Relaxed structures: amorphous Zr50Hf27Al18Sr5 oxynitride with 32% N

A learned potential made each cell by melting and quenching, and DFT then relaxed it at 0 K.

A cell of the glass, with its volume free (Al7Hf10N19O42Sr2Zr19), relaxed in r2SCAN+rVV10:
99
Lattice="10.8525 0 0 0 10.8525 0 0 0 10.8525" pbc="T T T"
Zr 3.61 6.8 0.04
O 5.898 6.251 0.359
Zr 1.87 0.209 0.549
O 8.476 3.867 0.475
O 10.78 5.186 0.482
O 8.327 9.38 0.481
Zr 6.174 8.938 0.839
N 5.785 2.976 0.878
N 0.597 9.681 0.953
O 0.198 1.629 1.063
Hf 9.75 10.645 1.227
Hf 3.897 3.407 1.373
O 8.336 1.421 1.563
O 3.036 1.608 1.704
Al 9.261 4.99 1.661
O 3.21 10.009 1.71
Al 7.342 3.051 1.823
O 2.259 7.147 1.754
O 4.691 7.766 2.083
O 9.844 6.754 2.206
Zr 0.948 5.672 2.374
Zr 5.955 5.923 2.428
N 2.038 3.986 2.481
N 7.619 4.893 2.547
O 7.112 7.756 2.635
Al 3.137 8.477 2.562
O 6.085 10.102 2.631
O 4.481 4.606 2.914
Zr 0.679 2.62 3.015
N 10.168 4.123 3.064
N 9.271 9.957 3.104
Hf 3.412 0.429 3.406
Zr 7.608 0.442 3.383
Hf 8.873 7.899 3.598
N 7.202 2.505 3.678
N 1.393 0.624 3.922
O 1.738 6.114 4.192
Zr 5.67 8.637 4.162
N 3.595 9.273 4.197
O 5.534 6.548 4.42
N 3.829 2.259 4.535
Zr 2.966 4.237 4.496
Hf 8.424 4.364 4.454
Zr 10.601 10.449 4.779
O 5.99 0.258 4.889
O 8.679 6.319 4.866
O 10.6 8.343 4.881
Hf 5.858 2.384 5.147
N 1.225 3.304 5.083
O 7.534 8.891 5.139
O 8.774 0.525 5.196
Al 0.95 7.132 5.338
Hf 2.024 1.542 5.946
N 6.707 4.222 5.867
Al 3.466 9.162 6.126
O 9.377 3.744 6.186
O 2.165 7.982 6.214
Zr 5.55 5.83 6.308
O 5.049 8.254 6.258
O 3.522 0.162 6.432
O 3.762 4.84 6.418
Hf 7.289 10.556 6.447
N 0.459 0.319 6.592
O 0.351 6.116 6.619
O 6.926 1.72 6.813
Zr 0.447 3.995 7.018
Sr 9.079 7.461 7.074
N 2.162 2.71 7.624
Zr 7.896 3.274 7.609
O 6.695 6.771 7.728
O 8.721 9.915 7.742
Zr 1.902 7.152 8.137
O 3.412 9.11 8.051
N 5.922 10.311 8.09
Zr 3.969 0.338 8.395
Hf 5.314 8.325 8.406
O 0.224 8.429 8.371
Zr 0.127 10.428 8.432
Zr 3.277 4.124 8.546
O 3.97 6.439 8.614
N 1.394 5.104 8.684
N 9.96 3.404 8.767
N 6.506 4.242 8.846
O 4.49 2.225 9.168
O 9.198 6.096 9.31
O 2.048 0.16 9.371
O 7.555 1.831 9.446
Al 10.6 4.949 9.597
Zr 7.172 5.973 9.634
Hf 7.666 10.438 9.573
O 6.996 8.25 9.675
N 9.685 0.31 9.885
Al 6.043 2.745 9.944
O 1.947 7.443 10.1
Zr 9.459 2.287 10.399
O 4.561 8.478 10.363
O 3.448 4.637 10.689
Sr 10.467 7.76 10.788
O 6.08 10.676 10.793

A cell of the glass, with its volume free (Al7Hf11N21O43Sr2Zr20), relaxed in r2SCAN+rVV10:
104
Lattice="11.0642 0 0 0 11.0642 0 0 0 11.0642" pbc="T T T"
O 3.801 4.452 0.078
N 6.836 4.696 0.136
Al 0.3 6.195 0.153
N 5.25 10.232 0.199
N 3.519 7.268 0.368
O 6.751 7.519 0.512
N 2.225 9.541 0.499
N 10.632 10.032 0.497
Zr 9.117 0.426 0.892
O 9.749 6.313 0.995
Al 3.929 9.051 1.034
Zr 0.208 3.124 1.132
Hf 5.348 3.521 1.134
O 9.089 2.513 1.337
O 1.338 1.44 1.5
N 4.441 1.571 1.709
N 1.068 6.746 1.759
O 5.021 5.446 1.948
Zr 2.892 5.67 1.894
Zr 0.66 8.942 1.936
O 7.515 10.937 2.11
O 2.078 3.788 2.183
Hf 5.475 10.986 2.562
O 9.969 0.29 2.764
O 6.511 3.271 2.824
O 10.529 4.052 2.788
N 4.376 9.269 2.821
Zr 2.698 1.939 2.964
Zr 8.581 3.499 3.118
Hf 10.438 6.113 3.073
N 1.495 10.185 3.29
Sr 5.909 7.185 3.359
O 10.463 8.094 3.494
N 8.427 5.677 3.57
O 3.256 6.309 3.78
Al 0.275 0.332 3.926
O 3.896 3.16 4.241
Hf 8.364 10.991 4.17
O 8.474 1.92 4.349
Al 5.59 3.544 4.277
O 3.666 0.568 4.391
O 6.278 11.02 4.373
Hf 3.054 9.672 4.473
N 1.155 1.833 4.698
O 0.348 5.523 4.789
O 5.923 5.187 4.918
O 8.027 9.013 4.851
N 10.256 10.647 5.223
O 9.175 3.914 5.416
O 1.85 8.122 5.449
Zr 9.872 8.602 5.396
Zr 2.235 6.056 5.468
Zr 7.996 5.571 5.581
O 6.194 2.748 5.698
Zr 0.211 3.521 5.767
O 4.658 9.045 5.86
Hf 3.246 2.043 5.992
O 2.132 4.056 6.077
O 7.828 0.407 6.364
Hf 5.991 10.608 6.383
Zr 8.086 2.367 6.492
O 2.039 10.344 6.464
N 9.141 6.916 6.633
Zr 5.337 4.711 6.902
O 3.87 6.238 6.854
O 6.516 6.762 6.922
Zr 0.168 0.236 6.959
O 10.21 1.996 7.047
N 4.503 0.639 7.157
O 7.335 4.26 7.331
O 4.141 3.265 7.352
O 1.182 6.578 7.35
Hf 1.393 8.574 7.439
N 10.484 9.12 7.438
O 1.896 1.621 7.54
Hf 4.896 7.895 7.523
Al 7.808 7.814 7.668
N 10.997 4.325 7.761
N 6.599 9.271 7.91
Zr 10.407 6.227 8.192
Zr 3.013 0.026 8.303
O 8.26 2.304 8.717
O 3.09 8.754 8.658
Sr 2.464 4.112 8.859
O 5.36 4.992 8.972
N 0.855 10.507 8.957
Zr 10.115 3.171 9.144
Zr 6.904 3.668 9.432
O 5.387 7.627 9.443
N 8.625 7.654 9.362
O 8.9 4.848 9.493
Hf 10.147 9.229 9.612
N 0.525 7.52 9.864
O 3.126 0.973 10.125
Zr 6.688 9.166 10.128
Al 2.279 8.163 10.32
O 8.394 10.354 10.287
O 5.75 2.269 10.489
O 10.69 1.682 10.575
N 0.405 4.417 10.649
Zr 5.12 6.138 10.797
Zr 1.224 0.174 10.889
Hf 8.216 6.261 10.891
Al 4.656 0.926 11.012

A cell of the glass, with its volume free (Al7Hf10N19O42Sr2Zr19), relaxed in r2SCAN+rVV10:
99
Lattice="10.8017 0 0 0 10.8017 0 0 0 10.8017" pbc="T T T"
Zr 9.208 0.364 0.25
Zr 0.106 3.226 0.188
O 7.757 9.407 0.155
Zr 6.152 0.14 0.327
Zr 5.616 4.232 0.519
Zr 2.787 6.613 0.468
O 1.692 4.59 0.608
O 9.525 4.74 0.612
O 2.204 8.635 0.712
Zr 3.448 1.827 0.867
N 10.759 7.23 1.308
Hf 7.187 7.901 1.427
O 7.554 0.865 1.517
O 10.599 10.222 1.602
O 9.814 1.984 1.653
O 5.664 9.241 1.667
N 1.658 2.125 1.898
N 4.094 3.48 1.925
Al 9.94 5.749 1.92
O 4.768 0.818 2.085
O 6.954 3.767 2.107
O 5.836 6.325 2.212
Zr 2.192 4.05 2.649
O 2.913 6.079 2.597
O 8.423 6.147 2.818
Zr 10.509 8.578 2.782
Hf 0.447 0.837 2.976
Zr 8.169 2.295 3.014
O 0.108 4.662 2.992
N 8.347 8.805 3.073
Al 7.064 5.055 3.449
Zr 5.206 10.138 3.523
Zr 4.603 6.367 3.692
Zr 4.799 2.492 3.862
N 6.65 1.082 4.046
N 9.534 0.975 4.096
O 5.412 4.498 4.164
O 4.501 8.314 4.159
N 0.888 9.435 4.232
O 3.753 0.412 4.424
Al 8.289 7.464 4.419
O 2.838 3.352 4.505
N 8.211 3.868 4.478
O 10.114 7.033 4.549
Hf 8.151 10.315 4.525
Zr 9.912 4.914 4.757
O 1.172 1.271 4.928
N 6.693 6.688 4.913
O 6.291 9.874 5.46
Hf 2.377 10.333 5.619
Al 10.718 8.522 5.709
O 8.873 8.71 5.734
Al 10.306 0.799 5.835
O 5.173 2.477 5.865
N 0.159 4.183 6.244
Zr 1.875 2.849 6.331
Zr 5.557 7.954 6.258
O 8.53 0.438 6.396
Hf 6.54 1.145 6.356
Sr 6.324 4.58 6.544
O 3.456 8.873 6.532
O 0.257 10.104 6.65
O 0.799 7.527 6.865
N 0.077 1.792 7.241
N 2.555 0.796 7.292
N 4.572 6.45 7.253
O 2.157 5.391 7.448
O 7.444 2.563 7.543
O 8.914 5.191 7.617
O 3.464 3.267 7.729
Zr 9.562 3.175 7.784
O 5.561 0.407 7.888
Hf 0.162 5.848 7.893
Hf 2.798 7.414 7.852
O 6.649 7.865 7.946
Sr 8.28 9.438 8.208
Zr 0.818 0.33 8.513
Hf 3.999 1.479 8.533
O 1.87 9.333 9.001
N 0.303 4.082 9.072
Zr 2.489 4.39 9.23
O 6.583 4.485 9.211
Hf 5.533 6.607 9.16
O 9.724 6.999 9.242
Al 7.071 2.535 9.322
N 1.579 6.601 9.539
O 10.165 9.858 9.593
O 7.648 0.784 9.689
O 8.696 3.198 9.747
N 4.075 7.858 9.715
Hf 8.479 5.377 9.764
O 2.491 2.265 9.875
O 10.72 1.397 10.065
Al 3.178 9.317 10.213
O 3.991 0.062 10.324
N 4.12 5.257 10.323
Zr 0.326 8.135 10.27
N 5.494 2.281 10.381
N 7.08 6.513 10.697

A cell of the glass, with its volume free (Al7Hf11N21O43Sr2Zr20), relaxed in r2SCAN+rVV10:
104
Lattice="10.8808 0 0 0 10.8808 0 0 0 10.8808" pbc="T T T"
N 4.198 5.292 0.028
O 5.769 0.603 0.22
N 0.219 10.472 0.164
N 2.594 2.441 0.291
Zr 2.735 6.783 0.516
O 9.563 4.349 0.768
O 2.837 10.626 0.788
Hf 0.81 3.498 0.922
Hf 10.52 6.29 0.943
Zr 7.337 8.187 1.043
O 5.946 3.429 1.258
O 5.408 8.952 1.328
Zr 1.255 9.303 1.622
Sr 9.119 0.495 1.673
N 8.833 6.967 1.752
O 3.049 8.152 2.083
Zr 2.916 1.32 2.197
Hf 4.61 4.647 2.188
O 2.795 5.553 2.331
Sr 7.796 4.758 2.382
O 1.074 2.17 2.517
O 0.553 7.387 2.503
O 0.348 4.706 2.615
N 5.634 6.362 2.684
Al 4.733 7.948 2.655
O 10.51 9.788 2.799
N 7.846 9.306 2.866
O 3.763 2.916 3.152
O 4.537 0.395 3.287
O 1.994 10.585 3.391
Zr 9.474 7.965 3.528
O 9.843 1.448 3.829
Hf 1.609 6.122 3.908
Zr 6.448 10.201 3.912
O 5.871 4.153 4.016
O 7.022 1.416 4.134
Hf 0.182 3.172 4.128
O 9.017 3.812 4.204
N 5.048 8.602 4.389
Hf 5.16 2.176 4.474
O 7.956 6.651 4.499
Hf 0.143 10.799 4.54
O 10.575 6.342 4.631
Zr 3.47 9.93 4.826
Zr 5.985 6.044 4.924
O 1.544 4.397 5.025
O 2.189 7.882 5.017
O 1.207 1.672 5.295
O 3.696 5.784 5.253
N 10.351 8.926 5.304
Zr 8.489 2.013 5.517
Hf 9.137 5.324 5.644
O 7.362 9.868 5.733
N 4.807 0.296 5.836
O 9.623 0.476 6.091
O 1.636 10.201 6.142
O 10.035 3.318 6.243
N 4.769 2.967 6.288
Al 3.487 7.24 6.29
Al 0.941 8.45 6.367
N 7.285 5.092 6.549
Zr 3.057 4.12 6.559
O 5.302 7.037 6.849
O 3.833 8.974 6.831
Hf 9.108 9.499 6.819
Al 1.65 0.949 6.865
Zr 5.942 9.015 6.922
O 7.301 2.03 7.194
O 9.955 6.066 7.363
O 2.756 2.142 7.6
Hf 6.173 3.731 7.625
N 2.035 7.381 7.561
O 7.789 8.054 7.587
Zr 4.553 1.031 7.733
O 10.734 8.652 7.95
Zr 10.794 3.079 8.149
N 1.453 4.396 8.125
N 4.2 4.872 8.126
O 0.511 1.096 8.162
Al 2.951 8.805 8.426
Zr 8.16 6.186 8.591
N 5.789 10.259 8.62
O 9.095 10.556 8.569
Zr 0.645 6.33 8.703
O 9.174 4.124 8.867
N 3.015 10.632 8.911
O 5.251 2.479 9.229
O 6.719 4.887 9.24
Hf 5.126 6.286 9.401
Zr 7.465 0.147 9.571
Zr 3.024 3.991 9.696
N 3.88 7.974 9.836
O 9.701 6.823 9.877
Zr 10.098 9.103 9.9
Zr 1.486 0.834 10.063
O 6.865 7.208 10.066
N 10.774 2.421 10.304
Al 9.129 3.25 10.371
O 7.822 2.081 10.546
Zr 4.479 9.951 10.533
N 1.387 5.208 10.669
Al 6.029 2.33 10.831
N 0.935 7.864 10.819
N 8.255 9.65 10.829

A cell of the glass, with its volume free (Al7Hf10N19O42Sr2Zr19), relaxed in r2SCAN+rVV10:
99
Lattice="10.7677 0 0 0 10.7677 0 0 0 10.7677" pbc="T T T"
Al 9.023 1.959 0.046
N 4.439 0.858 0.272
N 2.98 8.928 0.257
Zr 7.793 9.997 0.271
O 1.636 3.507 0.628
O 1.2 6.523 0.567
O 9.723 0.438 0.769
N 7.14 1.393 0.789
O 4.103 6.02 1.016
N 5.745 9.297 1.013
O 1.645 0.55 1.072
Zr 8.245 5.198 1.132
N 9.105 3.255 1.395
Zr 3.326 4.128 1.746
O 0.189 8.943 1.725
Zr 4.19 8.165 1.814
O 10.186 5.529 1.953
Zr 5.327 0.401 2.144
O 8.367 9.364 2.144
O 6.773 4.098 2.237
Al 7.546 2.469 2.392
Hf 0.529 7.169 2.531
Hf 0.02 3.651 2.588
O 7.738 6.58 2.614
N 3.462 2.166 2.688
Zr 9.875 10.555 2.821
O 1.736 4.766 2.943
O 3.744 9.98 2.913
Zr 2.217 0.582 2.991
O 2.407 7.38 3.228
O 0.467 1.751 3.433
Hf 6.131 5.592 3.437
O 5.377 7.451 3.416
O 8.682 1.551 3.541
N 6.1 1.806 3.603
O 4.35 4.593 3.565
Zr 7.676 8.35 3.836
O 6.333 9.948 3.806
O 0.85 10.023 3.907
O 9.987 7.635 4.095
O 9.959 3.914 4.336
Hf 4.371 2.6 4.51
Zr 2.721 5.781 4.61
N 8.953 10.064 4.703
Zr 7.255 0.583 4.933
Hf 10.05 2.08 5.204
O 6.766 5.355 5.216
Sr 4.415 9.08 5.216
Zr 10.684 9.281 5.58
O 3.09 3.887 5.66
O 6.922 8.095 5.709
N 3.507 1.117 5.781
Sr 9.347 5.737 5.923
N 1.269 5.918 5.944
N 3.842 6.76 6.067
O 5.7 3.13 6.208
O 8.301 2.016 6.306
O 2.049 9.155 6.371
N 0.209 0.558 6.486
Zr 5.2 5.379 6.686
O 10.674 3.26 6.799
O 6.71 10.625 6.775
O 10.576 7.869 7.024
Hf 2.232 0.232 7.156
Zr 1.687 4.278 7.233
Al 7.173 3.025 7.264
Zr 2.151 7.303 7.346
Zr 4.282 2.324 7.603
O 7.927 4.49 7.697
Zr 6.47 8.389 7.668
O 4.512 8.92 7.926
N 3.962 4.316 8.131
O 8.242 7.266 8.103
Hf 10.514 1.714 8.219
O 1.935 2.41 8.192
N 5.898 6.372 8.306
Al 7.14 0.521 8.361
N 6.218 2.124 8.64
N 0.87 5.65 8.63
N 3.619 0.64 8.703
Al 7.621 5.708 8.938
Hf 10.034 7.409 8.96
O 8.737 1.018 9.091
O 3.284 6.743 9.113
O 1.154 8.36 9.216
O 0.964 0.455 9.278
N 6.702 9.773 9.304
O 10.242 2.959 9.795
Zr 4.713 5.393 9.756
Hf 4.566 9.832 9.847
N 9.214 5.834 10.11
O 9.516 8.99 10.123
Hf 0.244 4.838 10.346
Al 2.274 7.429 10.311
Zr 2.635 1.666 10.362
O 6.734 5.05 10.408
Al 5.718 2.111 10.466
Zr 0.629 9.795 10.701
O 4.37 3.394 10.765

A cell of the glass, with its volume free (Al7Hf11N21O43Sr2Zr20), relaxed in r2SCAN+rVV10:
104
Lattice="10.9722 0 0 0 10.9722 0 0 0 10.9722" pbc="T T T"
O 10.863 3.984 0.104
O 6.397 0.485 0.19
O 6.519 8.299 0.152
Hf 2.478 2.06 0.259
O 3.564 7.62 0.329
Hf 9.267 5.377 0.441
N 0.079 6.626 0.703
N 0.744 1.097 0.763
O 8.893 0.542 0.922
O 8.169 3.579 0.931
Zr 9.943 2.248 0.969
N 1.414 9.058 1.347
O 2.551 3.799 1.466
O 8.405 6.797 1.55
Zr 10.172 8.424 1.612
Zr 5.076 0.7 1.818
Zr 4.482 4.575 1.845
Al 6.903 7.785 1.837
Zr 0.921 5.142 1.977
N 8.067 9.315 2
N 5.382 2.778 2.14
O 5.38 6.583 2.073
O 3.05 1.05 2.186
O 5.079 9.485 2.308
Zr 3.406 8.202 2.392
O 10.006 4.772 2.511
O 2.486 6.33 2.601
Zr 1.392 10.835 2.564
Zr 7.348 2.926 2.912
Hf 8.736 0.022 3.011
O 9.282 2.018 2.956
O 6.791 0.694 3.082
O 10.505 9.963 3.137
O 10.519 7.361 3.404
N 7.236 4.82 3.61
Zr 8.866 6.189 3.697
N 2.167 9.227 3.804
N 7.225 7.618 3.869
O 4.213 4.749 3.964
Hf 5.757 6.259 4.125
Sr 2.977 2.452 4.221
O 1.288 4.511 4.185
Zr 6.359 9.547 4.167
O 1.092 0.759 4.45
O 4.664 10.923 4.511
N 4.209 7.629 4.573
Hf 2.733 5.967 4.722
Zr 0.315 8.731 4.802
O 8.177 10.27 4.873
O 7.544 2.77 5.19
Al 7.537 4.503 5.503
O 1.19 6.986 5.544
Hf 3.349 9.464 5.473
N 9.221 5.31 5.605
Hf 0.013 3.994 5.771
O 10.124 2.134 6.08
N 4.558 2.633 6.086
N 6.154 5.563 6.148
Hf 5.37 0.828 6.301
O 9.719 8.487 6.321
N 5.928 9.428 6.264
O 1.678 2.649 6.39
N 1.267 9.654 6.447
Hf 0.708 0.779 6.5
O 3.28 0.293 6.632
Al 8.423 2.068 6.57
Al 4.81 4.377 6.554
N 3.265 5.448 6.744
O 7.318 0.79 6.933
Zr 5.5 7.498 7.087
Zr 7.994 9.746 7.076
N 3.447 8.325 7.296
N 0.134 4.822 7.55
Zr 9.288 6.428 7.525
Zr 1.911 6.853 7.533
O 7.582 7.71 7.636
Al 10.928 9.113 7.677
Zr 3.174 2.335 7.81
N 10.026 10.743 7.83
O 8.422 3.253 7.851
O 10.906 7.405 8.226
O 4.973 3.862 8.274
O 4.865 0.995 8.361
Zr 2.876 10.092 8.413
N 1.63 0.982 8.627
Hf 10.111 3.771 8.957
O 5.131 6.833 9.034
O 7.072 10.193 9.056
N 1.234 9.295 9.264
Zr 3.938 5.118 9.407
N 8.958 5.388 9.411
O 2.241 6.236 9.44
O 2.753 3.342 9.611
O 4.462 9.55 9.65
Al 5.466 0.03 9.704
Zr 0.003 0.133 9.702
Sr 6.814 3.066 9.796
O 9.777 1.909 9.853
Al 4.996 8.021 10.334
Zr 1.539 7.822 10.69
O 9.796 9.338 10.693
O 4.046 0.92 10.841
O 5.095 4.665 10.925
Hf 7.884 9.969 10.959
